Computed properties of La3Lu3Bi2O6 (Cm)

This crystal was built from La3BiO3 (C2/m; itself a constructed crystal) by replacing 50% of the La by Lu in an ordered pattern.

Method
We optimised the atoms and lattice with plane-wave r2SCAN in our DFT code, keeping the symmetry. For comparison we relaxed it with the hybrid HSE06 (our DFT code) and PBEsol (our DFT code).

Computing times, on virtual CPUs of a shared AMD EPYC server
Method | k-points | One run
r2SCAN (our DFT code) | 8×8×8 | 3.4 min on 4 CPUs
PBEsol (our DFT code) | 8×8×8 | 2.2 min on 4 CPUs
mBEEF (VASP) | 8×8×8 | not given
r2SCAN+D3(BJ)-ATM (our DFT code) | 8×8×8 | 2.9 min on 2 CPUs
DD-RSH-CAM+SOC (our DFT code) | 5×5×5 | 12 min on 16 CPUs
HSE06 (our DFT code) | 4×4×4 | 2.1 min on 4 CPUs
One run is the wall time to compute the 14-atom cell from scratch, at fixed geometry with those k-points, plus any analysis of its bands, orbitals and charges, which differs between methods. One run of DD-RSH-CAM+SOC (our DFT code) leaves out the run for its permittivity. Semilocal runs correct the energies, forces and stresses of HSE06 (our DFT code) for a coarse k-mesh, and a single run's time leaves them out.

Spin-orbit coupling is left out of the properties listed below, though the crystal holds Bi. The HSE06 k-mesh is coarse, which can put its gap about 0.05 eV off.

Structure
The crystal is monoclinic (Cm). Its primitive cell in extended XYZ format, in Å:
14
Lattice="0 -3.9966 0 -6.7341 1.9983 0.0164 -0.9298 1.9983 -10.3655" pbc="T T T"
O -1.412 -1.998 -8.177
O -6.569 1.998 -1.935
O -7.025 0 -4.205
O -0.883 0 -6.133
O -1.816 -1.998 -0.036
O -5.315 1.998 -10.193
Lu -1.833 -1.998 -5.831
Lu -3.216 1.998 -9.356
Lu -0.909 -1.998 -2.133
La -5.798 1.998 -4.6
La -4.394 -1.998 -1.038
La -6.925 1.998 -8.332
Bi -4.396 0 -7.121
Bi -3.157 0 -3.354

Properties
Property | Method and value
Band gap (eV) | r2SCAN gives 0.40, HSE06 gives 0.71, PBEsol gives 0.15
Formation energy (eV/atom) | r2SCAN gives −2.968, HSE06 gives −2.854, PBEsol gives −2.760
Volume per atom (Å³) | r2SCAN gives 19.93, HSE06 gives 19.97, PBEsol gives 19.44
Harmonic-mean electron mass (m_e) | r2SCAN gives 2.429

The machine-learned potential MACE-MPA-0 has no result, as it relaxes the crystal to another structure.

Stability
At 0 K, r2SCAN finds no imaginary vibration at the zone centre. Its r2SCAN energy of mixing from La3BiO3 and Lu3BiO3 in the C2/m structure is +39 meV/atom.